Relaxed point defects in P4O3S6 (P21/m)

Each is one defect in a periodic cell, named by the atoms that it adds and removes. Nearby atoms may have rearranged, and its site needn't be the most stable one. Unless it was free, the lattice is the bulk crystal's, which may come from another functional.

F in place of one O atom (FO17P24S36, charge +1), loosely relaxed in r2SCAN+rVV10:
78
Lattice="8.2711 0 -6.7553 0 12.1715 0 11.3889 0 6.9545" pbc="T T T"
S 7.978 3.023 -6.164
P 9.094 2.97 -4.662
P 5.619 7.627 -4.575
P 5.602 10.575 -4.574
S 9.988 7.646 -4.497
S 10.062 11.007 -4.364
O 8.911 1.617 -3.765
O 8.782 4.119 -3.59
P 9.274 9.234 -3.285
P 5.447 3.056 -3.156
P 12.054 3.068 -3.151
O 5.988 7.859 -3.016
O 12.525 7.945 -2.985
O 5.962 10.349 -3.015
O 12.562 10.439 -2.885
P 9.531 0.656 -2.679
S 4.697 1.348 -2.126
S 11.408 1.266 -2.115
P 2.638 1.554 -2.149
P 9.173 4.55 -2.093
S 4.661 4.749 -2.124
P 15.771 1.595 -2.009
P 15.746 4.546 -1.994
S 11.239 4.698 -2.047
P 5.688 9.1 -2.03
P 12.34 9.142 -1.924
S 3.658 9.09 -1.683
O 2.345 3.026 -1.546
S 10.321 9.173 -1.458
O 15.475 3.064 -1.404
F 8.905 3.174 -1.381
S 8.244 6.024 -1.4
S 8.352 12.072 -1.423
S 1.704 0.159 -1.303
S 1.632 5.876 -1.308
S 14.824 0.2 -1.175
S 14.773 5.919 -1.153
S 6.761 9.099 -0.477
S 13.469 9.087 -0.432
S 12.784 3.033 0.735
S 6.28 3.085 0.672
S 4.692 6.419 1.316
S 11.439 11.998 1.442
S 11.431 6.272 1.468
S 4.851 12.133 1.504
S 17.99 6.247 1.559
S 17.963 11.964 1.559
S 2.853 3.048 1.711
O 10.766 9.136 1.699
O 4.034 9.292 1.669
S 9.397 3.093 1.833
O 17.296 9.104 1.783
S 15.912 3.051 1.884
P 7.372 3.084 2.214
P 3.795 7.778 2.235
P 13.884 3.027 2.263
S 8.419 7.448 2.264
S 14.954 7.387 2.321
P 10.478 7.662 2.304
P 10.487 10.615 2.292
P 3.929 10.736 2.346
S 8.431 10.847 2.26
S 14.936 10.797 2.328
O 7.103 1.829 3.194
O 7.089 4.325 3.204
O 13.636 1.777 3.255
O 13.616 4.273 3.253
P 14.158 9.085 3.336
P 7.652 9.15 3.289
P 10.315 3.096 3.757
O 10.866 10.394 3.845
O 10.856 7.896 3.855
S 9.557 1.382 4.773
P 13.995 4.505 4.805
S 9.53 4.784 4.796
P 10.594 9.149 4.838
S 8.565 9.153 5.21
S 11.676 9.139 6.378

F in place of one O atom (FO17P24S36, charge -1), loosely relaxed in r2SCAN+rVV10:
78
Lattice="8.2711 0 -6.7553 0 12.1715 0 11.3889 0 6.9545" pbc="T T T"
S 7.812 3.064 -5.845
S 6.589 6.238 -5.323
F 9.57 1.151 -4.947
S 11.182 3.37 -4.895
S 10.262 7.246 -4.592
P 5.621 7.657 -4.561
P 9.185 2.708 -4.522
S 10.034 10.634 -4.466
O 8.865 4.418 -3.632
P 9.398 8.854 -3.502
P 5.483 3.011 -3.086
O 5.975 10.439 -3.124
P 12.044 3.288 -2.987
O 12.681 7.845 -3.024
O 5.995 7.954 -3.017
O 12.529 10.331 -2.949
P 9.172 1.863 -2.385
S 4.661 1.316 -2.074
P 2.604 1.545 -2.114
S 11.219 1.501 -2.134
P 2.623 4.491 -2.092
P 9.126 4.669 -2.141
P 5.744 9.237 -2.077
P 15.744 1.538 -1.995
P 15.784 4.485 -1.982
S 4.681 4.703 -2.049
P 12.346 9.043 -1.997
S 8.078 0.376 -1.888
S 11.196 4.886 -1.855
S 3.716 9.225 -1.675
S 10.337 8.881 -1.588
O 2.317 3.017 -1.504
O 8.855 3.184 -1.502
O 15.48 3.013 -1.387
S 1.624 0.155 -1.317
S 1.669 5.881 -1.256
S 14.761 0.158 -1.178
S 8.153 6.028 -1.225
S 14.846 5.885 -1.146
S 6.846 9.342 -0.56
S 13.449 9.07 -0.469
S 6.324 3.03 0.679
S 12.823 3.054 0.766
S 5.072 6.344 1.292
S 11.432 11.972 1.444
S 17.893 11.99 1.398
S 11.444 6.246 1.477
S 4.682 12.031 1.451
O 4.204 9.136 1.618
O 10.774 9.109 1.699
O 17.254 9.116 1.734
S 9.426 3.003 1.863
S 15.94 3.028 1.946
P 7.39 3.024 2.22
S 8.426 7.42 2.248
P 4.02 7.63 2.177
S 8.43 10.814 2.245
P 13.906 3.039 2.307
P 10.484 7.634 2.3
P 3.826 10.575 2.263
P 10.486 10.586 2.289
P 16.966 10.613 2.275
S 14.903 10.813 2.275
S 14.949 7.418 2.395
O 7.107 1.778 3.209
O 7.145 4.273 3.218
O 13.622 1.788 3.285
O 13.63 4.28 3.305
P 7.652 9.118 3.275
P 14.166 9.141 3.371
P 10.323 2.981 3.796
O 10.86 10.363 3.845
O 10.852 7.869 3.856
S 9.527 1.291 4.822
S 9.572 4.683 4.838
P 10.59 9.12 4.84
S 8.558 9.123 5.202
S 11.667 9.122 6.381

F in place of one O atom (FO17P24S36, atomic moments summing to 0.6 μB), loosely relaxed in r2SCAN+rVV10:
78
Lattice="8.2711 0 -6.7553 0 12.1715 0 11.3889 0 6.9545" pbc="T T T"
S 7.915 2.965 -6.204
P 9.241 3.882 -5.171
S 10.135 7.426 -4.59
S 10.118 10.818 -4.573
O 8.718 4.238 -3.668
P 9.361 9.114 -3.543
F 8.683 1.48 -3.432
P 5.475 3.024 -3.176
P 11.971 2.942 -3.122
O 6.024 7.873 -3.086
O 6.042 10.368 -3.074
O 12.573 7.875 -3.001
O 12.566 10.369 -2.995
P 2.669 4.509 -2.151
P 9.152 4.46 -2.155
S 4.713 1.329 -2.129
P 2.655 1.559 -2.147
S 4.723 4.729 -2.132
S 11.21 4.662 -2.146
P 5.779 9.117 -2.084
S 11.179 1.284 -2.009
P 15.726 1.566 -2.019
P 15.705 4.515 -2
P 12.312 9.119 -2.005
P 9.129 1.471 -1.927
S 3.752 9.131 -1.691
S 10.282 9.111 -1.625
O 2.39 3.037 -1.543
O 8.842 3 -1.538
O 15.434 3.034 -1.409
S 1.707 0.172 -1.302
S 1.731 5.914 -1.319
S 8.253 5.866 -1.272
S 14.78 0.166 -1.191
S 14.737 5.891 -1.158
S 8.228 0.181 -0.895
S 6.865 9.094 -0.549
S 13.397 9.124 -0.47
S 12.79 3.038 0.74
S 6.27 3.071 0.659
S 4.867 6.263 1.359
S 11.44 6.269 1.423
S 4.86 11.992 1.376
S 17.932 6.267 1.452
S 11.418 11.993 1.481
S 17.985 11.982 1.486
O 4.194 9.131 1.603
S 2.835 2.887 1.715
O 10.754 9.127 1.689
O 17.293 9.129 1.723
S 9.372 3.077 1.84
S 15.92 3.032 1.867
P 7.339 3.057 2.203
S 8.429 7.409 2.242
P 3.922 7.652 2.2
P 3.906 10.602 2.211
P 13.893 3.036 2.264
S 14.952 7.438 2.306
P 10.485 7.645 2.276
P 17.008 7.656 2.322
P 10.47 10.595 2.306
P 17.029 10.603 2.333
S 8.409 10.807 2.288
S 14.972 10.839 2.312
O 7.082 1.798 3.183
O 7.055 4.293 3.203
O 13.642 1.791 3.261
O 13.648 4.285 3.26
P 7.661 9.092 3.302
P 14.207 9.141 3.351
P 10.269 3.07 3.772
O 10.874 7.86 3.829
O 10.858 10.354 3.855
S 9.513 1.349 4.782
S 9.486 4.763 4.804
P 10.609 9.096 4.834
S 8.581 9.073 5.222
S 11.705 9.094 6.363

F in place of one O atom (FO17P24S36, charge +1), loosely relaxed in HSE06:
78
Lattice="8.2711 0 -6.7553 0 12.1715 0 11.3889 0 6.9545" pbc="T T T"
S 7.995 3.099 -6.283
P 9.226 3.422 -4.951
S 10.153 7.435 -4.614
S 10.117 10.79 -4.586
O 8.827 4.238 -3.697
P 9.379 9.096 -3.556
F 8.758 1.515 -3.434
P 5.406 3.056 -3.169
O 6.027 7.893 -3.1
O 6.041 10.377 -3.099
P 12.011 3.005 -3.035
O 12.576 7.879 -3.033
O 12.552 10.363 -3.013
S 4.69 1.355 -2.14
P 2.641 1.559 -2.138
P 2.628 4.501 -2.119
P 9.189 4.475 -2.106
S 4.672 4.737 -2.118
S 11.231 4.709 -2.1
P 5.784 9.136 -2.11
S 11.246 1.314 -2.047
P 15.724 1.563 -1.981
P 15.706 4.504 -1.975
P 12.318 9.111 -2.032
P 9.196 1.475 -1.908
S 3.768 9.141 -1.716
S 10.294 9.086 -1.655
O 2.374 3.026 -1.524
O 8.897 3.006 -1.55
O 15.448 3.031 -1.383
S 1.71 0.177 -1.281
S 8.214 5.856 -1.325
S 1.682 5.864 -1.241
S 14.791 0.175 -1.14
S 14.755 5.877 -1.128
S 8.323 0.187 -0.894
S 6.882 9.12 -0.588
S 13.403 9.111 -0.506
S 6.205 3.041 0.72
S 12.743 3.048 0.785
S 4.864 6.278 1.332
S 11.382 6.271 1.385
S 4.816 12.007 1.376
S 17.941 6.286 1.459
S 11.41 11.978 1.452
S 17.976 11.974 1.456
O 4.196 9.138 1.592
S 2.898 2.978 1.72
O 10.731 9.125 1.663
O 17.295 9.135 1.717
S 9.316 3.052 1.845
S 15.863 3.066 1.895
P 7.303 3.039 2.249
S 8.409 7.427 2.231
P 3.928 7.665 2.177
P 10.455 7.653 2.248
P 3.896 10.596 2.202
P 13.847 3.048 2.299
S 14.967 7.453 2.303
P 17.011 7.671 2.316
P 10.465 10.586 2.28
P 17.025 10.603 2.316
S 8.418 10.818 2.278
S 14.982 10.835 2.298
O 7.059 1.795 3.23
O 7.042 4.275 3.237
O 13.622 1.801 3.283
O 13.607 4.282 3.3
P 7.687 9.11 3.292
P 14.238 9.149 3.337
P 10.239 3.054 3.743
O 10.861 7.863 3.788
O 10.862 10.345 3.816
S 9.506 1.359 4.776
S 9.484 4.737 4.78
P 10.614 9.094 4.792
S 8.597 9.089 5.196
S 11.711 9.084 6.313

F in place of one O atom (FO17P24S36, atomic moments summing to 0.6 μB), relaxed in HSE06:
78
Lattice="8.2711 0 -6.7553 0 12.1715 0 11.3889 0 6.9545" pbc="T T T"
S 7.919 2.971 -6.179
P 9.232 3.91 -5.164
S 11.079 2.885 -5.028
S 10.138 7.438 -4.581
S 10.126 10.806 -4.57
O 8.726 4.239 -3.658
P 9.38 9.116 -3.54
F 8.692 1.486 -3.412
P 5.453 3.025 -3.179
P 11.942 2.936 -3.119
O 6.021 7.878 -3.104
O 6.038 10.36 -3.092
O 12.568 7.881 -3.016
O 12.562 10.363 -3.01
S 4.703 1.345 -2.135
P 2.657 1.568 -2.138
P 2.673 4.504 -2.147
P 9.155 4.453 -2.15
S 11.203 4.648 -2.136
S 4.718 4.719 -2.144
P 5.784 9.116 -2.105
S 11.178 1.288 -2.012
P 15.733 1.572 -2.015
P 15.71 4.509 -1.996
P 12.315 9.12 -2.023
P 9.138 1.474 -1.917
S 3.767 9.13 -1.709
S 10.296 9.112 -1.639
O 2.394 3.041 -1.542
O 8.854 2.998 -1.535
O 15.444 3.034 -1.411
S 1.718 0.19 -1.285
S 8.261 5.844 -1.259
S 1.743 5.894 -1.295
S 14.8 0.176 -1.184
S 14.753 5.881 -1.15
S 8.257 0.197 -0.87
S 6.872 9.092 -0.581
S 13.404 9.123 -0.498
S 6.261 3.064 0.685
S 12.787 3.033 0.767
S 4.851 6.272 1.352
S 11.426 6.279 1.413
S 17.917 6.274 1.444
S 4.839 11.987 1.369
S 11.404 11.982 1.473
S 17.969 11.973 1.475
O 4.184 9.129 1.604
O 10.745 9.127 1.688
O 17.285 9.129 1.72
S 15.906 3.029 1.882
S 9.358 3.078 1.857
P 7.334 3.056 2.218
S 8.434 7.42 2.249
P 3.915 7.657 2.195
P 3.903 10.595 2.205
P 13.889 3.034 2.283
S 14.957 7.452 2.307
P 10.48 7.65 2.269
P 17.003 7.661 2.313
P 10.465 10.588 2.299
P 17.024 10.597 2.325
S 8.415 10.795 2.292
S 14.978 10.827 2.317
O 7.087 1.805 3.197
O 7.06 4.286 3.216
O 13.644 1.797 3.278
O 13.653 4.277 3.273
P 7.681 9.091 3.304
P 14.228 9.142 3.35
P 10.253 3.072 3.769
O 10.871 7.866 3.813
O 10.854 10.348 3.84
S 9.51 1.366 4.777
S 9.481 4.749 4.799
P 10.614 9.095 4.814
S 8.597 9.075 5.206
S 11.711 9.091 6.335

F in place of one O atom (FO17P24S36, charge -1), relaxed in HSE06:
78
Lattice="8.2711 0 -6.7553 0 12.1715 0 11.3889 0 6.9545" pbc="T T T"
S 7.754 3.072 -5.764
S 6.567 6.247 -5.346
F 9.56 1.198 -4.939
S 11.154 3.388 -4.885
S 10.272 7.255 -4.585
P 5.614 7.659 -4.572
P 9.173 2.729 -4.485
S 10.045 10.623 -4.48
O 8.875 4.417 -3.598
P 9.427 8.86 -3.506
P 5.466 3.013 -3.081
O 5.972 10.424 -3.141
P 12.013 3.298 -2.993
O 12.685 7.849 -3.034
O 5.998 7.952 -3.039
O 12.528 10.321 -2.971
P 9.162 1.875 -2.377
S 4.667 1.327 -2.069
S 11.197 1.531 -2.135
P 2.622 1.551 -2.11
P 2.633 4.481 -2.08
P 9.137 4.664 -2.113
P 5.752 9.226 -2.099
P 15.749 1.545 -1.986
P 15.788 4.479 -1.977
S 4.678 4.691 -2.043
P 12.357 9.045 -2.016
S 8.069 0.393 -1.9
S 11.197 4.875 -1.843
S 3.736 9.212 -1.691
S 10.356 8.89 -1.607
O 2.332 3.013 -1.5
O 8.866 3.184 -1.488
O 15.485 3.014 -1.387
S 1.656 0.161 -1.312
S 14.774 0.17 -1.168
S 1.685 5.863 -1.238
S 8.175 6.023 -1.203
S 14.859 5.873 -1.14
S 6.857 9.333 -0.591
S 13.459 9.078 -0.496
S 6.32 3.022 0.706
S 12.835 3.059 0.793
S 5.062 6.343 1.294
S 4.677 12.008 1.43
S 11.401 11.962 1.418
S 17.873 11.971 1.384
S 11.421 6.259 1.463
O 4.197 9.123 1.616
O 10.753 9.111 1.688
O 17.246 9.11 1.728
S 9.414 3 1.89
S 15.937 3.043 1.964
P 7.387 3.021 2.238
S 8.425 7.43 2.243
P 4.022 7.628 2.177
P 3.827 10.559 2.249
S 8.424 10.797 2.243
P 13.915 3.043 2.328
P 10.472 7.643 2.287
P 10.47 10.581 2.272
P 16.961 10.6 2.267
S 14.908 10.789 2.28
S 14.953 7.423 2.389
O 7.113 1.782 3.225
O 7.151 4.264 3.231
O 13.637 1.796 3.299
O 13.642 4.274 3.326
P 7.668 9.113 3.275
P 14.189 9.13 3.373
P 10.307 2.98 3.805
O 10.847 7.879 3.832
O 10.851 10.36 3.818
S 9.521 1.304 4.825
S 9.565 4.67 4.836
P 10.594 9.124 4.813
S 8.573 9.129 5.182
S 11.672 9.126 6.345

One interstitial H atom (HO18P24S36, charge +1), loosely relaxed in r2SCAN+rVV10:
79
Lattice="8.2711 0 -6.7553 0 12.1715 0 11.3889 0 6.9545" pbc="T T T"
S 7.936 3.073 -6.129
S 11.052 3.144 -4.975
P 9.024 3.055 -4.599
S 10.12 7.425 -4.587
S 10.123 10.825 -4.592
O 8.816 1.774 -3.642
O 8.738 4.265 -3.553
P 9.352 9.128 -3.553
P 5.448 3.008 -3.177
P 11.972 3.107 -3.062
O 6.015 7.859 -3.075
O 6.012 10.356 -3.062
O 12.572 7.877 -3.006
O 12.564 10.375 -3.01
S 4.676 1.324 -2.126
S 11.28 1.343 -2.086
P 9.215 1.486 -2.106
P 15.737 1.586 -2.061
P 2.623 4.508 -2.141
S 4.689 4.711 -2.138
P 5.755 9.102 -2.077
P 9.135 4.429 -2.007
P 15.751 4.559 -2.009
S 11.17 4.762 -1.967
P 12.309 9.127 -2.014
S 3.725 9.101 -1.698
S 10.278 9.11 -1.635
O 2.349 3.033 -1.539
O 15.441 3.064 -1.481
O 8.899 2.942 -1.444
S 8.288 0.073 -1.288
S 1.655 0.175 -1.299
S 14.756 0.194 -1.284
S 1.674 5.896 -1.303
S 14.757 5.926 -1.206
S 8.089 5.707 -1.057
S 6.849 9.09 -0.545
S 13.406 9.137 -0.485
H 7.026 4.129 0.043
S 6.325 3.071 0.619
S 12.788 3.036 0.736
S 4.866 11.972 1.336
S 4.856 6.262 1.363
S 11.421 12.011 1.438
S 11.429 6.276 1.45
S 17.967 6.259 1.482
S 17.959 11.985 1.509
O 4.187 9.123 1.594
O 10.761 9.142 1.675
O 17.29 9.12 1.734
S 9.488 3.095 1.792
S 15.905 3.025 1.867
P 7.509 3.104 2.228
S 8.419 7.451 2.244
P 3.904 7.654 2.202
P 3.906 10.598 2.195
S 8.417 10.838 2.231
P 13.883 3.03 2.271
S 14.956 7.415 2.301
P 17.011 7.643 2.328
P 10.477 7.672 2.281
P 10.474 10.617 2.275
P 17.009 10.591 2.343
S 14.953 10.814 2.318
O 7.112 1.849 3.099
O 7.16 4.346 3.143
O 13.615 1.786 3.261
O 13.629 4.279 3.26
P 7.647 9.149 3.281
P 14.183 9.109 3.342
P 10.335 3.085 3.787
O 10.855 7.897 3.832
O 10.856 10.394 3.828
S 9.522 1.357 4.73
P 14.003 1.553 4.813
S 9.54 4.774 4.798
P 10.598 9.148 4.823
S 8.565 9.15 5.2
S 11.684 9.144 6.357

One interstitial H atom (HO18P24S36, charge -1), loosely relaxed in r2SCAN+rVV10:
79
Lattice="8.2711 0 -6.7553 0 12.1715 0 11.3889 0 6.9545" pbc="T T T"
S 8.027 2.936 -6.24
S 6.717 6.284 -5.448
S 6.558 12.009 -5.35
P 9.117 2.967 -4.708
S 10.138 7.415 -4.627
P 5.716 7.637 -4.604
P 5.632 10.576 -4.555
S 10.088 10.798 -4.619
O 8.851 1.739 -3.696
O 8.846 4.229 -3.75
P 9.338 9.091 -3.582
P 5.502 3.042 -3.147
P 12.032 3.029 -3.105
O 6.081 7.848 -3.044
O 12.567 7.89 -3.017
O 6.002 10.341 -3
O 12.485 10.387 -2.997
P 2.68 1.532 -2.161
P 9.177 4.495 -2.191
S 4.74 1.325 -2.138
S 11.261 1.34 -2.057
P 9.203 1.544 -2.131
P 2.666 4.485 -2.105
S 4.726 4.714 -2.079
S 11.234 4.733 -2.107
P 15.831 4.611 -2.032
P 5.765 9.068 -2.032
P 12.276 9.124 -2.012
P 15.706 1.662 -1.924
S 3.727 8.99 -1.704
S 10.239 9.072 -1.656
O 8.897 3.028 -1.567
O 2.401 2.995 -1.531
O 15.494 3.165 -1.375
S 8.189 5.887 -1.423
S 16.865 9.773 -1.415
S 1.739 0.123 -1.347
S 8.244 0.167 -1.286
S 1.704 5.854 -1.251
S 14.931 6.054 -1.234
S 14.668 0.361 -1.044
S 6.84 9.063 -0.488
S 13.359 9.135 -0.482
S 6.324 3.029 0.689
S 12.823 3.097 0.756
S 11.55 11.858 1.246
S 4.88 6.274 1.353
S 4.834 12.002 1.38
O 4.19 9.139 1.597
O 10.526 9.098 1.599
S 2.883 2.981 1.709
S 11.983 6.556 1.8
S 8.645 6.838 1.763
O 17.378 9.127 1.782
S 9.419 2.952 1.875
S 15.955 3.077 1.898
P 10.474 10.581 2.148
P 7.392 3.049 2.241
P 10.384 7.545 2.213
P 3.92 7.657 2.188
P 3.876 10.605 2.2
S 8.486 11.173 2.217
P 13.921 3.052 2.275
S 15.059 7.349 2.263
S 14.962 10.734 2.328
H 7.984 8.61 2.956
O 13.681 1.783 3.247
O 7.145 4.325 3.19
O 7.066 1.847 3.271
O 13.678 4.272 3.3
P 14.194 8.991 3.319
P 7.493 9.834 3.532
O 10.922 10.385 3.689
P 10.318 2.985 3.804
O 10.389 7.951 3.839
P 10.501 9.234 4.746
S 9.622 4.749 4.761
S 9.48 1.347 4.884
S 11.707 9.12 6.21

One interstitial H atom (HO18P24S36, atomic moments summing to 0.6 μB), loosely relaxed in r2SCAN+rVV10:
79
Lattice="8.2711 0 -6.7553 0 12.1715 0 11.3889 0 6.9545" pbc="T T T"
S 8.019 3.001 -6.209
S 6.671 6.266 -5.426
P 9.11 3.009 -4.679
S 10.148 7.411 -4.611
P 5.697 7.643 -4.593
P 5.659 10.592 -4.576
S 10.094 10.798 -4.604
O 8.847 1.768 -3.681
O 8.846 4.262 -3.7
P 9.345 9.089 -3.571
P 5.497 3.05 -3.155
P 12.042 3.036 -3.11
O 6.058 7.868 -3.035
O 12.572 7.889 -2.994
O 6.031 10.365 -3.022
O 12.499 10.385 -2.984
P 2.668 1.56 -2.173
S 4.726 1.344 -2.134
S 11.273 1.342 -2.069
P 9.216 1.552 -2.124
P 2.665 4.511 -2.147
P 9.204 4.5 -2.146
S 4.722 4.732 -2.1
S 11.259 4.733 -2.084
P 15.815 4.589 -2.029
P 5.776 9.108 -2.041
P 12.277 9.127 -1.999
P 15.742 1.645 -1.948
S 3.74 9.085 -1.689
O 2.386 3.03 -1.561
S 10.245 9.09 -1.639
O 8.922 3.03 -1.535
S 16.836 9.519 -1.45
O 15.498 3.138 -1.385
S 1.718 0.166 -1.343
S 8.259 0.169 -1.286
S 1.702 5.89 -1.307
S 8.228 5.887 -1.342
S 14.899 6.024 -1.229
S 14.733 0.314 -1.077
S 6.849 9.118 -0.495
S 13.367 9.148 -0.465
S 6.316 3.022 0.676
S 12.836 3.088 0.721
S 11.516 11.909 1.328
S 4.906 6.277 1.376
S 4.843 11.999 1.39
S 11.688 6.388 1.572
O 4.197 9.134 1.613
O 10.577 9.123 1.643
S 17.987 12.002 1.562
S 2.872 3.023 1.714
O 17.362 9.124 1.776
S 9.42 2.989 1.852
S 15.964 3.067 1.881
S 8.515 7.014 1.907
P 7.388 3.045 2.223
P 13.931 3.057 2.249
P 10.427 7.615 2.238
P 3.93 7.654 2.207
P 3.882 10.604 2.211
P 10.474 10.621 2.221
S 8.449 11.094 2.246
S 15.035 7.395 2.299
S 14.989 10.797 2.331
H 7.93 8.061 2.612
O 7.095 1.831 3.248
O 13.675 1.799 3.229
O 7.141 4.315 3.186
O 13.677 4.293 3.254
P 14.225 9.073 3.333
P 7.427 9.801 3.555
P 10.334 3.014 3.777
O 10.575 7.915 3.826
O 10.887 10.389 3.762
S 9.604 4.752 4.766
P 10.542 9.198 4.792
S 9.52 1.362 4.856
S 11.694 9.096 6.283

One O vacancy (O17P24S36), loosely relaxed in r2SCAN+rVV10:
77
Lattice="8.2711 0 -6.7553 0 12.1715 0 11.3889 0 6.9545" pbc="T T T"
S 8.011 2.69 -5.836
S 11.204 3.116 -4.935
S 10.18 10.874 -4.656
S 10.126 7.489 -4.577
P 9.205 3.034 -4.399
O 8.907 4.442 -3.615
P 9.366 9.219 -3.589
P 5.466 3.022 -3.086
O 5.963 10.319 -3.12
P 12.097 3.133 -3
O 6.004 7.828 -3.041
O 12.548 7.923 -2.982
O 12.593 10.417 -3.019
P 9.207 1.812 -2.415
S 8.035 0.368 -2.064
S 4.678 1.313 -2.08
S 11.215 1.412 -2.098
P 2.622 1.528 -2.123
P 2.607 4.474 -2.096
P 5.739 9.102 -2.084
P 15.748 1.577 -1.995
P 15.768 4.527 -1.994
P 9.24 4.649 -2.044
S 4.66 4.702 -2.047
S 11.31 4.825 -1.953
P 12.302 9.189 -2.013
S 3.714 9.073 -1.673
S 10.267 9.252 -1.659
O 2.32 2.995 -1.509
O 8.923 3.151 -1.511
O 15.473 3.054 -1.397
S 1.668 0.127 -1.31
S 1.632 5.847 -1.254
S 14.769 0.198 -1.176
S 14.808 5.92 -1.173
S 8.294 6.033 -1.196
S 6.849 9.193 -0.568
S 13.372 9.177 -0.466
S 6.328 3.052 0.664
S 12.837 3.035 0.753
S 4.932 11.998 1.338
S 4.865 6.273 1.409
S 17.864 11.858 1.372
S 11.382 11.994 1.431
S 11.436 6.268 1.455
S 17.962 6.158 1.561
O 4.229 9.141 1.602
O 17.24 9.007 1.724
O 10.736 9.124 1.679
S 9.425 3.046 1.863
S 15.942 3.024 1.942
P 7.394 3.053 2.214
S 8.408 7.42 2.247
P 3.915 7.681 2.219
P 3.957 10.628 2.176
S 8.392 10.812 2.246
P 13.911 3.019 2.299
P 10.464 7.648 2.282
P 16.947 10.496 2.28
P 10.447 10.598 2.278
S 14.889 10.709 2.297
S 14.934 7.31 2.359
P 16.992 7.549 2.372
O 7.117 1.808 3.203
O 7.132 4.301 3.203
O 13.637 1.765 3.277
O 13.638 4.258 3.298
P 7.622 9.111 3.277
P 14.161 9.019 3.372
P 10.332 3.035 3.791
O 10.837 7.879 3.835
O 10.838 10.373 3.83
S 9.534 1.343 4.81
S 9.556 4.729 4.823
P 10.575 9.127 4.824
S 8.545 9.127 5.194
S 11.659 9.114 6.361

One O vacancy (O17P24S36, charge +2), loosely relaxed in r2SCAN+rVV10:
77
Lattice="8.2711 0 -6.7553 0 12.1715 0 11.3889 0 6.9545" pbc="T T T"
S 8.026 2.69 -5.864
S 11.228 3.111 -4.944
S 10.23 10.879 -4.757
S 10.153 7.491 -4.622
P 9.228 3.03 -4.43
P 9.384 9.241 -3.677
O 8.876 4.393 -3.615
O 6.046 7.846 -3.079
O 5.986 10.343 -3.063
O 12.627 10.427 -3.081
P 5.424 3.073 -3.018
P 12.074 3.144 -2.988
O 12.557 7.929 -2.997
P 9.193 1.745 -2.477
S 7.988 0.273 -2.27
S 11.208 1.372 -2.156
S 4.693 1.32 -2.052
P 2.631 1.494 -2.083
P 5.75 9.074 -2.08
P 12.303 9.217 -2.063
P 15.773 1.568 -1.954
P 2.556 4.433 -1.974
P 9.173 4.57 -2.028
P 15.708 4.511 -1.911
S 4.606 4.72 -1.931
S 11.239 4.778 -1.906
S 3.723 9.029 -1.699
S 10.263 9.294 -1.736
O 8.848 3.043 -1.558
O 2.301 2.936 -1.423
S 1.717 0.055 -1.282
O 15.456 3.025 -1.328
S 8.185 5.913 -1.163
S 14.848 0.15 -1.118
S 1.547 5.751 -1.071
S 14.716 5.867 -1.056
S 6.868 9.144 -0.562
S 13.355 9.223 -0.493
S 6.27 3.053 0.738
S 12.796 3.085 0.84
S 5.008 11.954 1.246
S 11.533 6.331 1.337
S 4.901 6.242 1.415
S 11.347 12.031 1.401
S 18.024 6.251 1.469
S 17.951 11.966 1.508
O 4.281 9.112 1.563
O 10.762 9.159 1.619
O 17.313 9.105 1.728
S 9.377 3.131 1.903
S 15.901 3.127 2.013
S 8.466 7.383 2.145
P 4.009 10.607 2.105
P 3.946 7.667 2.202
P 10.516 7.672 2.196
P 10.43 10.614 2.241
S 8.371 10.793 2.203
P 7.353 3.072 2.286
S 14.992 7.36 2.279
P 17.046 7.618 2.322
P 16.988 10.554 2.349
S 14.938 10.765 2.309
P 13.872 3.054 2.391
P 7.638 9.048 3.194
O 7.104 1.802 3.254
O 13.623 1.767 3.33
O 7.053 4.299 3.287
P 14.199 9.035 3.329
O 13.573 4.262 3.418
P 10.291 3.112 3.827
O 10.888 7.879 3.755
O 10.825 10.377 3.793
S 9.562 1.366 4.815
P 10.568 9.105 4.752
S 9.49 4.78 4.883
S 8.54 9.041 5.124
S 11.637 9.105 6.316

One O vacancy (O17P24S36, charge -2), loosely relaxed in r2SCAN+rVV10:
77
Lattice="8.2711 0 -6.7553 0 12.1715 0 11.3889 0 6.9545" pbc="T T T"
S 7.879 3.055 -5.963
S 10.954 3.065 -4.858
P 8.945 3.044 -4.353
S 10.147 7.39 -4.416
S 10.118 10.809 -4.402
O 8.691 1.758 -3.479
O 8.672 4.304 -3.449
P 9.387 9.083 -3.302
P 5.51 3.038 -3.153
O 5.898 7.897 -3.051
O 5.9 10.376 -3.055
O 12.688 7.881 -3.028
O 12.673 10.366 -3.025
P 11.93 3.05 -2.927
P 2.66 1.571 -2.153
P 2.665 4.515 -2.156
S 4.715 1.336 -2.125
P 15.798 1.569 -2.103
P 15.795 4.514 -2.096
S 4.72 4.744 -2.126
P 5.625 9.138 -2.056
S 11.249 1.311 -1.989
S 11.231 4.769 -1.962
P 12.445 9.122 -2.031
P 9.019 1.464 -1.783
P 9.001 4.633 -1.762
S 3.581 9.134 -1.748
O 2.376 3.044 -1.556
S 8.365 6.485 -1.552
O 15.517 3.04 -1.496
S 10.489 9.097 -1.478
S 8.379 11.795 -1.522
S 1.687 0.194 -1.321
S 14.865 0.174 -1.261
S 1.696 5.896 -1.325
S 14.858 5.902 -1.248
S 6.638 9.14 -0.488
S 13.608 9.128 -0.538
S 6.309 3.047 0.576
S 12.876 3.041 0.701
S 4.844 6.282 1.313
S 4.793 11.98 1.319
S 11.466 6.273 1.432
S 11.458 11.99 1.434
S 17.939 6.262 1.543
S 17.929 12.005 1.534
O 4.155 9.125 1.594
S 9.424 3.051 1.718
O 10.804 9.131 1.682
O 17.257 9.133 1.744
S 15.975 3.039 1.877
P 7.391 3.047 2.107
P 13.945 3.042 2.25
S 8.444 7.436 2.184
P 3.904 7.647 2.206
P 3.877 10.599 2.211
S 8.44 10.818 2.19
S 14.909 7.435 2.264
P 10.501 7.654 2.264
P 16.969 7.657 2.346
P 10.498 10.607 2.265
P 16.966 10.61 2.342
S 14.905 10.833 2.257
O 7.148 1.797 3.102
O 7.144 4.292 3.108
O 13.666 1.797 3.247
O 13.67 4.289 3.245
P 7.668 9.125 3.226
P 14.106 9.135 3.268
P 10.347 3.05 3.638
O 10.858 7.88 3.827
O 10.854 10.379 3.828
S 9.586 1.355 4.683
S 9.582 4.735 4.695
P 10.587 9.128 4.815
S 8.557 9.125 5.167
S 11.653 9.129 6.366
